Relaxed structures: amorphous Ga0.8Ge0.2O1.6 on GaN

The learned potential PET-MAD made the insulator by melting and quenching. DFT then relaxed each cell, the stacks only partly.

A periodic stack with two interfaces, and hydrogen caps where the channel is cut (Ga160Ge10H18N120O89), relaxed in r2SCAN:
397
Lattice="9.5674 5.5237 0 -9.5674 5.5237 0 0 0 48.2694" pbc="T T T"
Ga -9.544 5.521 0.047
Ga -6.343 5.526 0.03
Ga 1.641 8.266 0.03
Ga 6.477 5.501 0.097
Ga -1.569 8.252 0.101
Ga 4.791 8.261 0.156
N -1.572 4.625 0.516
N -0.043 1.854 0.596
N -7.942 4.595 0.65
N -4.753 4.613 0.642
N 1.653 4.553 0.61
N 4.832 4.611 0.637
N -6.332 7.368 0.609
N 0.044 7.351 0.644
N -3.166 1.829 0.669
N 3.203 7.32 0.698
N -3.185 7.4 0.696
N -1.514 10.094 0.708
Ga -1.591 4.606 2.526
Ga -3.176 1.843 2.607
Ga 3.198 1.848 2.575
Ga -0.013 1.851 2.563
Ga -4.777 4.615 2.597
Ga 1.603 4.595 2.566
Ga 4.785 4.602 2.59
Ga -3.195 7.37 2.611
Ga 0.008 7.36 2.593
Ga 3.187 7.353 2.622
Ga -1.58 10.121 2.631
Ga 1.597 10.124 2.6
N 0 0 3.237
N -4.784 2.762 3.237
N -1.595 2.762 3.237
N 1.595 2.762 3.237
N 4.784 2.762 3.237
N -6.378 5.524 3.237
N -3.189 5.524 3.237
N 0 5.524 3.237
N 3.189 5.524 3.237
N 6.378 5.524 3.237
N -1.595 8.286 3.237
N 1.595 8.286 3.237
Ga 0 0 5.194
Ga -4.784 2.762 5.194
Ga -1.595 2.762 5.194
Ga 1.595 2.762 5.194
Ga 4.784 2.762 5.194
Ga -6.378 5.524 5.194
Ga -3.189 5.524 5.194
Ga 0 5.524 5.194
Ga 3.189 5.524 5.194
Ga 6.378 5.524 5.194
Ga -1.595 8.286 5.194
Ga 1.595 8.286 5.194
N -3.189 1.841 5.835
N 0 1.841 5.835
N 3.189 1.841 5.835
N -7.973 4.603 5.835
N -4.784 4.603 5.835
N -1.595 4.603 5.835
N 1.595 4.603 5.835
N 4.784 4.603 5.835
N 7.973 4.603 5.835
N -3.189 7.365 5.835
N 0 7.365 5.835
N 3.189 7.365 5.835
Ga -3.189 1.841 7.792
Ga 0 1.841 7.792
Ga 3.189 1.841 7.792
Ga -7.973 4.603 7.792
Ga -4.784 4.603 7.792
Ga -1.595 4.603 7.792
Ga 1.595 4.603 7.792
Ga 4.784 4.603 7.792
Ga 7.973 4.603 7.792
Ga -3.189 7.365 7.792
Ga 0 7.365 7.792
Ga 3.189 7.365 7.792
N 0 0 8.432
N -4.784 2.762 8.432
N -1.595 2.762 8.432
N 1.595 2.762 8.432
N 4.784 2.762 8.432
N -6.378 5.524 8.432
N -3.189 5.524 8.432
N 0 5.524 8.432
N 3.189 5.524 8.432
N 6.378 5.524 8.432
N -1.595 8.286 8.432
N 1.595 8.286 8.432
Ga 0 0 10.389
Ga -4.784 2.762 10.389
Ga -1.595 2.762 10.389
Ga 1.595 2.762 10.389
Ga 4.784 2.762 10.389
Ga -6.378 5.524 10.389
Ga -3.189 5.524 10.389
Ga 0 5.524 10.389
Ga 3.189 5.524 10.389
Ga 6.378 5.524 10.389
Ga -1.595 8.286 10.389
Ga 1.595 8.286 10.389
N -3.189 1.841 11.029
N 0 1.841 11.029
N 3.189 1.841 11.029
N -7.973 4.603 11.029
N -4.784 4.603 11.029
N -1.595 4.603 11.029
N 1.595 4.603 11.029
N 4.784 4.603 11.029
N 7.973 4.603 11.029
N -3.189 7.365 11.029
N 0 7.365 11.029
N 3.189 7.365 11.029
H -3.189 1.841 12.049
H 0 1.841 12.049
H 3.189 1.841 12.049
H -7.973 4.603 12.049
H -1.595 4.603 12.049
H 4.784 4.603 12.049
H -3.189 7.365 12.049
H 0 7.365 12.049
H 3.189 7.365 12.049
H -3.189 1.841 16.009
H 0 1.841 16.009
H 3.189 1.841 16.009
H -7.973 4.603 16.009
H -1.595 4.603 16.009
H 4.784 4.603 16.009
H -3.189 7.365 16.009
H 0 7.365 16.009
H 3.189 7.365 16.009
N -3.189 1.841 17.029
N 0 1.841 17.029
N 3.189 1.841 17.029
N -7.973 4.603 17.029
N -4.784 4.603 17.029
N -1.595 4.603 17.029
N 1.595 4.603 17.029
N 4.784 4.603 17.029
N 7.973 4.603 17.029
N -3.189 7.365 17.029
N 0 7.365 17.029
N 3.189 7.365 17.029
Ga 0 0 17.669
Ga -4.784 2.762 17.669
Ga -1.595 2.762 17.669
Ga 1.595 2.762 17.669
Ga 4.784 2.762 17.669
Ga -6.378 5.524 17.669
Ga -3.189 5.524 17.669
Ga 0 5.524 17.669
Ga 3.189 5.524 17.669
Ga 6.378 5.524 17.669
Ga -1.595 8.286 17.669
Ga 1.595 8.286 17.669
N 0 0 19.626
N -4.784 2.762 19.626
N -1.595 2.762 19.626
N 1.595 2.762 19.626
N 4.784 2.762 19.626
N -6.378 5.524 19.626
N -3.189 5.524 19.626
N 0 5.524 19.626
N 3.189 5.524 19.626
N 6.378 5.524 19.626
N -1.595 8.286 19.626
N 1.595 8.286 19.626
Ga -3.189 1.841 20.266
Ga 0 1.841 20.266
Ga 3.189 1.841 20.266
Ga -7.973 4.603 20.266
Ga -4.784 4.603 20.266
Ga -1.595 4.603 20.266
Ga 1.595 4.603 20.266
Ga 4.784 4.603 20.266
Ga 7.973 4.603 20.266
Ga -3.189 7.365 20.266
Ga 0 7.365 20.266
Ga 3.189 7.365 20.266
N -3.189 1.841 22.223
N 0 1.841 22.223
N 3.189 1.841 22.223
N -7.973 4.603 22.223
N -4.784 4.603 22.223
N -1.595 4.603 22.223
N 1.595 4.603 22.223
N 4.784 4.603 22.223
N 7.973 4.603 22.223
N -3.189 7.365 22.223
N 0 7.365 22.223
N 3.189 7.365 22.223
Ga 0 0 22.863
Ga -4.784 2.762 22.863
Ga -1.595 2.762 22.863
Ga 1.595 2.762 22.863
Ga 4.784 2.762 22.863
Ga -6.378 5.524 22.863
Ga -3.189 5.524 22.863
Ga 0 5.524 22.863
Ga 3.189 5.524 22.863
Ga 6.378 5.524 22.863
Ga -1.595 8.286 22.863
Ga 1.595 8.286 22.863
N 0 0 24.82
N -4.784 2.762 24.82
N -1.595 2.762 24.82
N 1.595 2.762 24.82
N 4.784 2.762 24.82
N -6.378 5.524 24.82
N -3.189 5.524 24.82
N 0 5.524 24.82
N 3.189 5.524 24.82
N 6.378 5.524 24.82
N -1.595 8.286 24.82
N 1.595 8.286 24.82
Ga 0 1.839 25.446
Ga 3.198 1.85 25.449
Ga -4.794 4.594 25.433
Ga -1.601 4.607 25.446
Ga 1.619 4.611 25.463
Ga 4.774 4.617 25.507
Ga -3.197 7.372 25.451
Ga 0.001 7.373 25.454
Ga 3.18 7.365 25.485
Ga 6.361 7.362 25.489
Ga -1.597 10.118 25.507
Ga 1.586 10.114 25.474
N -4.856 4.584 27.343
N -0.02 1.841 27.384
N 3.193 1.879 27.391
N -1.633 4.621 27.4
N 1.658 4.63 27.401
N -3.247 7.381 27.371
N -0.017 7.36 27.389
N 3.139 7.391 27.415
N 1.546 10.101 27.441
N 4.758 4.661 27.48
N 6.318 7.364 27.479
N -1.608 10.082 27.516
Ga 0.016 5.511 27.935
Ga -1.633 2.777 27.979
Ga 1.596 2.794 27.967
Ga -3.274 5.525 27.97
Ga -6.416 5.551 27.965
Ga 4.766 2.815 28.069
Ga 6.361 5.516 28.139
Ga 9.557 5.526 28.068
Ga -1.633 8.171 28.087
Ga 1.546 8.252 28.11
Ga 4.698 8.315 28.092
Ga 3.193 5.619 28.239
O 0.314 5.307 29.73
O -3.864 5.568 29.686
O -1.582 2.754 29.829
O 1.481 2.767 29.829
O -6.728 5.769 29.775
O -1.709 7.372 29.786
O 5.024 3.004 29.916
O -5.299 3.107 29.902
O 0.033 0.266 29.975
O 6.637 5.508 30.031
O 3.537 6.068 30.018
O 1.391 7.877 29.98
Ga -1.561 1.109 30.73
Ge 1.5 1.187 30.7
Ga -0.156 3.735 30.682
Ga -3.482 7.08 30.711
Ga -5.366 4.859 30.826
Ga -0.267 6.735 30.804
Ge 2.977 7.641 30.861
Ga 5.637 4.322 31.139
O 0.071 2.149 31.732
O -0.886 4.974 31.832
O -6.529 3.8 31.899
O -2.975 8.424 31.902
O -4.495 6.061 31.963
O -7.235 6.482 32.173
O 2.555 6.762 32.447
O -0.3 7.646 32.388
O 7.49 6.629 32.515
O 5.157 5.189 32.743
Ga -7.335 5.029 33.286
Ga -2.027 7.946 33.434
Ga -0.467 1.674 33.456
Ga -1.127 4.844 33.641
Ga 1.005 7.261 33.668
O -3.975 4.036 33.802
Ge 6.585 5.787 33.816
Ga -4.281 5.935 33.785
Ga 3.648 5.986 33.78
O -9.071 5.728 33.942
O -2.381 6.158 33.949
O -2.072 9.79 33.979
O 1.509 9.058 34.23
O 0.508 5.48 34.255
O -0.955 3.165 34.394
O -6.023 5.694 34.512
O 5.26 6.876 34.504
O -4.209 7.788 34.451
O 3.21 4.415 34.725
O -0.666 7.964 34.884
Ga -0.424 9.96 34.927
O 7.858 6.403 35.082
O 2.423 6.85 35.09
Ge -4.095 3.043 35.168
Ge 4.492 3.388 35.425
Ga 1.453 5.301 35.822
Ga 2.383 8.675 35.822
Ge -1.385 2.284 36.212
O 5.613 4.495 36.202
O -5.433 3.23 36.294
O -2.836 3.274 36.344
Ga -6.217 6.121 36.305
O -7.722 5.068 36.5
Ga -1.147 7.465 36.589
O 3.502 2.504 36.656
O -0.873 9.566 36.819
O 0.131 2.855 36.879
O -0.072 6.094 37.063
O -4.805 5.551 37.324
O 1.516 8.242 37.353
Ga 6.834 4.111 37.505
O 2.184 5.118 37.506
O -2.707 7.69 37.559
O -1.607 1.205 37.691
Ga 0.71 9.9 37.852
Ga 2.97 3.567 38.217
Ga -4.941 3.771 38.186
Ga 1.217 6.66 38.312
O 5.114 7.476 38.535
Ga 0.004 1.986 38.6
Ga -3.628 6.307 38.711
O 1.846 2.392 39.008
O 6.942 4.81 39.145
O -8.88 5.714 39.075
O -6.561 4.27 39.209
O 4.256 4.425 39.167
O -3.597 4.467 39.228
Ga 6.819 6.82 39.246
O 0.26 8.131 39.438
Ga -7.046 6.183 39.606
Ga 4.173 6.232 39.552
O -5.135 6.92 39.675
O -1.418 2.644 39.805
O -1.919 6.174 39.813
O 2.457 6.856 39.764
Ga 1.956 8.618 40.214
Ga -2.191 4.306 40.405
Ga -1.06 7.576 40.634
Ga 5.805 4.289 40.696
O 5.62 6.193 40.75
O -7.133 6.527 41.401
O -2.277 8.8 41.378
Ga -5.404 7.307 41.538
O 4.654 3.452 41.849
O 1.689 9.302 41.832
O -2.376 4.422 42.166
O -0.355 7.351 42.321
O -5.12 5.864 42.739
Ga -6.998 5.269 42.814
Ga -1.845 8.324 43.143
Ga -3.501 5.181 43.315
Ga 1.07 8.248 43.327
O -7.991 6.356 43.986
O 1.81 6.687 44.034
O -2.782 6.855 44.037
O 2.571 9.343 44.048
O -0.436 9.186 44.109
O -4.115 3.914 44.526
O -2.975 9.316 44.519
O 5.561 6.588 44.571
Ge -3.493 2.512 45.394
Ga 5.338 4.973 45.463
Ga -6.127 3.72 45.584
Ge -3.188 7.602 45.638
Ga -1.33 9.892 45.578
Ge -8.028 6.297 45.671
Ge 1.903 6.411 45.709
O -2.028 2.732 46.305
O 3.406 5.542 46.34
O 1.577 2.313 46.444
O 5.02 3.11 46.354
O -6.613 5.359 46.426
O 0.522 5.655 46.434
O 0.098 10.91 46.408
O -3.536 6.088 46.486
O 1.999 8.089 46.464
O -1.67 8.228 46.503
O 6.827 5.34 46.573
O 4.696 8.291 46.582
Ga -1.647 2.764 48.118
Ga 1.599 2.717 48.22
Ga 4.82 2.786 48.226
Ga 0.082 5.519 48.196
Ga -3.189 5.593 48.208
Ga 3.25 5.496 48.252

A periodic stack with two interfaces, and hydrogen caps where the channel is cut (Ga160Ge10H18N120O89), relaxed in r2SCAN:
397
Lattice="9.5674 5.5237 0 -9.5674 5.5237 0 0 0 48.04" pbc="T T T"
Ga -9.539 5.509 -0.001
Ga -4.792 8.214 0.031
Ga 1.622 8.286 0.004
Ga 1.598 2.721 0.083
Ga -3.173 5.517 0.094
Ga 4.81 8.269 0.072
Ga -1.595 2.746 0.168
N -1.598 10.106 0.549
N 4.784 4.549 0.6
N -7.93 4.605 0.627
N -1.545 4.624 0.636
N 1.605 4.58 0.617
N -6.375 7.303 0.635
N 3.202 7.303 0.594
N -0.003 7.376 0.597
N 0.016 1.806 0.7
N -4.773 4.59 0.689
N 6.378 7.327 0.721
N -3.192 7.362 0.687
Ga -1.596 10.123 2.548
Ga 0.007 1.833 2.624
Ga -7.961 4.608 2.579
Ga -4.788 4.606 2.613
Ga -1.58 4.616 2.595
Ga 1.597 4.609 2.572
Ga 4.781 4.6 2.567
Ga -6.373 7.351 2.593
Ga -3.186 7.373 2.611
Ga -0.004 7.367 2.56
Ga 3.191 7.351 2.566
Ga 6.374 7.356 2.631
N 0 0 3.237
N -4.784 2.762 3.237
N -1.595 2.762 3.237
N 1.595 2.762 3.237
N 4.784 2.762 3.237
N -6.378 5.524 3.237
N -3.189 5.524 3.237
N 0 5.524 3.237
N 3.189 5.524 3.237
N 6.378 5.524 3.237
N -1.595 8.286 3.237
N 1.595 8.286 3.237
Ga 0 0 5.194
Ga -4.784 2.762 5.194
Ga -1.595 2.762 5.194
Ga 1.595 2.762 5.194
Ga 4.784 2.762 5.194
Ga -6.378 5.524 5.194
Ga -3.189 5.524 5.194
Ga 0 5.524 5.194
Ga 3.189 5.524 5.194
Ga 6.378 5.524 5.194
Ga -1.595 8.286 5.194
Ga 1.595 8.286 5.194
N -3.189 1.841 5.835
N 0 1.841 5.835
N 3.189 1.841 5.835
N -7.973 4.603 5.835
N -4.784 4.603 5.835
N -1.595 4.603 5.835
N 1.595 4.603 5.835
N 4.784 4.603 5.835
N 7.973 4.603 5.835
N -3.189 7.365 5.835
N 0 7.365 5.835
N 3.189 7.365 5.835
Ga -3.189 1.841 7.791
Ga 0 1.841 7.791
Ga 3.189 1.841 7.791
Ga -7.973 4.603 7.791
Ga -4.784 4.603 7.791
Ga -1.595 4.603 7.791
Ga 1.595 4.603 7.791
Ga 4.784 4.603 7.791
Ga 7.973 4.603 7.791
Ga -3.189 7.365 7.791
Ga 0 7.365 7.791
Ga 3.189 7.365 7.791
N 0 0 8.432
N -4.784 2.762 8.432
N -1.595 2.762 8.432
N 1.595 2.762 8.432
N 4.784 2.762 8.432
N -6.378 5.524 8.432
N -3.189 5.524 8.432
N 0 5.524 8.432
N 3.189 5.524 8.432
N 6.378 5.524 8.432
N -1.595 8.286 8.432
N 1.595 8.286 8.432
Ga 0 0 10.389
Ga -4.784 2.762 10.389
Ga -1.595 2.762 10.389
Ga 1.595 2.762 10.389
Ga 4.784 2.762 10.389
Ga -6.378 5.524 10.389
Ga -3.189 5.524 10.389
Ga 0 5.524 10.389
Ga 3.189 5.524 10.389
Ga 6.378 5.524 10.389
Ga -1.595 8.286 10.389
Ga 1.595 8.286 10.389
N -3.189 1.841 11.029
N 0 1.841 11.029
N 3.189 1.841 11.029
N -7.973 4.603 11.029
N -4.784 4.603 11.029
N -1.595 4.603 11.029
N 1.595 4.603 11.029
N 4.784 4.603 11.029
N 7.973 4.603 11.029
N -3.189 7.365 11.029
N 0 7.365 11.029
N 3.189 7.365 11.029
H -3.189 1.841 12.049
H 0 1.841 12.049
H 3.189 1.841 12.049
H -7.973 4.603 12.049
H -1.595 4.603 12.049
H 4.784 4.603 12.049
H -3.189 7.365 12.049
H 0 7.365 12.049
H 3.189 7.365 12.049
H -3.189 1.841 16.009
H 0 1.841 16.009
H 3.189 1.841 16.009
H -7.973 4.603 16.009
H -1.595 4.603 16.009
H 4.784 4.603 16.009
H -3.189 7.365 16.009
H 0 7.365 16.009
H 3.189 7.365 16.009
N -3.189 1.841 17.029
N 0 1.841 17.029
N 3.189 1.841 17.029
N -7.973 4.603 17.029
N -4.784 4.603 17.029
N -1.595 4.603 17.029
N 1.595 4.603 17.029
N 4.784 4.603 17.029
N 7.973 4.603 17.029
N -3.189 7.365 17.029
N 0 7.365 17.029
N 3.189 7.365 17.029
Ga 0 0 17.669
Ga -4.784 2.762 17.669
Ga -1.595 2.762 17.669
Ga 1.595 2.762 17.669
Ga 4.784 2.762 17.669
Ga -6.378 5.524 17.669
Ga -3.189 5.524 17.669
Ga 0 5.524 17.669
Ga 3.189 5.524 17.669
Ga 6.378 5.524 17.669
Ga -1.595 8.286 17.669
Ga 1.595 8.286 17.669
N 0 0 19.626
N -4.784 2.762 19.626
N -1.595 2.762 19.626
N 1.595 2.762 19.626
N 4.784 2.762 19.626
N -6.378 5.524 19.626
N -3.189 5.524 19.626
N 0 5.524 19.626
N 3.189 5.524 19.626
N 6.378 5.524 19.626
N -1.595 8.286 19.626
N 1.595 8.286 19.626
Ga -3.189 1.841 20.266
Ga 0 1.841 20.266
Ga 3.189 1.841 20.266
Ga -7.973 4.603 20.266
Ga -4.784 4.603 20.266
Ga -1.595 4.603 20.266
Ga 1.595 4.603 20.266
Ga 4.784 4.603 20.266
Ga 7.973 4.603 20.266
Ga -3.189 7.365 20.266
Ga 0 7.365 20.266
Ga 3.189 7.365 20.266
N -3.189 1.841 22.223
N 0 1.841 22.223
N 3.189 1.841 22.223
N -7.973 4.603 22.223
N -4.784 4.603 22.223
N -1.595 4.603 22.223
N 1.595 4.603 22.223
N 4.784 4.603 22.223
N 7.973 4.603 22.223
N -3.189 7.365 22.223
N 0 7.365 22.223
N 3.189 7.365 22.223
Ga 0 0 22.863
Ga -4.784 2.762 22.863
Ga -1.595 2.762 22.863
Ga 1.595 2.762 22.863
Ga 4.784 2.762 22.863
Ga -6.378 5.524 22.863
Ga -3.189 5.524 22.863
Ga 0 5.524 22.863
Ga 3.189 5.524 22.863
Ga 6.378 5.524 22.863
Ga -1.595 8.286 22.863
Ga 1.595 8.286 22.863
N 0 0 24.82
N -4.784 2.762 24.82
N -1.595 2.762 24.82
N 1.595 2.762 24.82
N 4.784 2.762 24.82
N -6.378 5.524 24.82
N -3.189 5.524 24.82
N 0 5.524 24.82
N 3.189 5.524 24.82
N 6.378 5.524 24.82
N -1.595 8.286 24.82
N 1.595 8.286 24.82
Ga 7.975 4.605 25.447
Ga -0.005 1.848 25.459
Ga 3.188 1.841 25.464
Ga -3.194 1.85 25.463
Ga -4.789 4.616 25.51
Ga -1.588 4.599 25.474
Ga 1.6 4.611 25.469
Ga 4.777 4.612 25.474
Ga -3.182 7.352 25.487
Ga 0.001 7.364 25.462
Ga 3.184 7.374 25.466
Ga 1.589 10.126 25.468
N -3.234 1.882 27.412
N -0.013 1.872 27.399
N 3.181 1.87 27.405
N -1.559 4.585 27.406
N 4.764 4.649 27.436
N 7.96 4.62 27.379
N 1.63 4.651 27.416
N -0.008 7.366 27.408
N 3.151 7.431 27.418
N 1.542 10.135 27.413
N -4.825 4.651 27.501
N -3.169 7.334 27.453
Ga -0.038 0.028 28.023
Ga 1.589 2.814 28.003
Ga 4.784 2.771 28.008
Ga 6.376 5.564 28.012
Ga -1.578 8.297 28.027
Ga -4.828 2.794 28.063
Ga -1.612 2.76 28.078
Ga 0.016 5.526 28.065
Ga -6.465 5.57 28.117
Ga 3.188 5.609 28.095
Ga 1.533 8.314 28.061
Ga -3.151 5.475 28.153
O 6.601 5.479 29.845
O -4.549 8.406 29.814
O -0.132 0.357 29.879
O -1.87 2.437 29.913
O 1.536 2.886 29.86
O -2.82 4.9 29.869
O 0.182 5.557 29.892
O -6.985 5.756 29.866
O 3.009 6.01 29.93
O -1.453 8.484 29.874
O 1.443 8.306 29.986
O 4.563 8.265 29.972
Ga -2.99 9.302 30.624
Ge 1.261 1.289 30.654
Ge 2.952 7.732 30.845
Ga -3.351 3.249 30.885
Ge 7.865 6.437 30.999
Ga 1.839 4.896 31.062
Ga -1.205 5.101 31.103
Ga -0.111 8.032 31.207
Ga 4.06 2.389 31.377
O 7.849 4.781 31.832
O 3.312 4.036 31.915
O -4.621 6.253 31.909
O -1.401 6.792 31.861
O 2.459 1.424 31.978
O -0.188 1.596 31.96
O 6.483 7.144 32.006
O 0.362 4.379 32.077
O 1.905 6.725 32.051
O 3.231 9.007 32.095
O -2.462 4.204 32.212
O -3.803 8.653 32.181
Ga -6.138 5.29 32.275
Ga -3.056 6.966 32.796
O 0.214 9.065 32.766
Ga 0.168 2.995 33.242
Ga 4.596 4.21 33.407
Ge -1.523 9.77 33.545
O 4.114 6.004 33.72
Ga 2.402 6.688 33.844
Ga 5.85 6.778 33.869
O 6.416 4.999 33.999
Ga -2.706 4.15 34.06
O -6.895 5.472 34.06
O -2.016 8.155 34.065
O 4.167 2.578 34.183
Ga 1.317 9.689 34.174
O -3.153 5.912 34.359
O 1.28 2.463 34.531
O -3.884 2.906 34.484
O -0.917 3.952 34.51
Ge 2.788 1.686 34.812
O -0.38 10.511 34.751
O 2.173 8.236 34.882
O 1.6 5.766 35.268
Ga -2.459 7.166 35.568
Ga 0.009 4.948 35.795
O 6.774 6.423 36.217
O -1.014 6.434 36.439
Ga 8.305 5.443 36.451
O -6.638 6.953 36.508
Ga 2.295 7.139 36.519
O -3.726 7.695 36.725
O 3.995 6.643 36.758
O -1.558 9.212 36.958
O 0.336 3.921 37.2
O -0.102 0.907 37.395
Ge 5.549 6.436 37.494
Ga -5.145 6.722 37.501
O -4.795 4.939 37.573
Ga -0.531 7.815 37.723
O 1.222 7.741 37.781
Ge 0.275 2.442 38.048
Ga -3.192 8.82 38.166
O 5.79 4.993 38.442
O -3.714 2.334 38.548
Ge -4.71 3.808 38.866
O -4.717 7.775 38.995
O 1.635 2.364 39.152
O -1.716 7.955 39.172
O 3.294 8.818 39.411
O -0.837 2.99 39.512
O -3.716 4.369 40.192
Ga -2.444 3.098 40.417
Ga 0.731 3 40.588
Ga -4.883 7.626 40.781
O 1.456 7.33 40.876
Ga -1.684 7.988 41.035
Ge 2.569 8.656 41.008
O -7.856 4.607 41.31
O -3.294 6.958 41.376
O 4.643 3.831 41.596
O 1.526 4.392 41.55
O -2.786 1.794 41.683
O 3.057 1.783 41.675
O -1.963 9.622 41.705
O 0.264 1.769 41.886
O -1.665 4.092 42.002
Ga 0.909 6.141 42.093
O -0.883 6.672 42.135
Ga -7.881 6.121 42.213
O 3.728 8.334 42.274
Ga 2.989 3.558 42.353
Ga -2.479 5.687 42.455
Ga 6.127 4.402 42.625
Ga 5.27 7.561 42.71
Ga -1.163 2.514 42.911
O 5.181 5.818 43.511
O 1.52 5.973 43.833
O -3.543 6.119 43.987
O 0.498 8.745 44.007
O -3.637 3.215 44.055
O -7.693 6.066 44.086
O -1.593 1.291 44.223
O 0.139 3.308 44.243
O 3.009 3.369 44.173
O 5.909 3.435 44.281
Ga 1.497 4.426 45.014
Ga 0.845 7.273 45.027
Ga 4.775 4.764 45.098
Ga 1.225 10.029 45.063
Ga -6.584 7.215 45.239
Ga -4.325 4.535 45.298
Ge -3.301 7.404 45.299
Ga -0.142 1.845 45.389
Ga -3.028 1.905 45.387
O -6.083 5.447 46.028
O 3.205 5.085 46.082
O 0.469 5.719 46.137
O -1.854 7.982 46.132
O -9.317 5.661 46.193
O 6.004 5.765 46.189
O -4.89 7.901 46.174
O 1.7 8.495 46.223
O 1.601 2.566 46.252
O -4.417 2.956 46.341
O -3.274 5.698 46.317
O -1.565 2.538 46.416
Ga 3.198 5.46 47.921
Ga -6.317 5.47 47.965
Ga 0.045 5.544 47.951
Ga 6.354 5.529 48.012
Ga -1.628 8.239 47.958
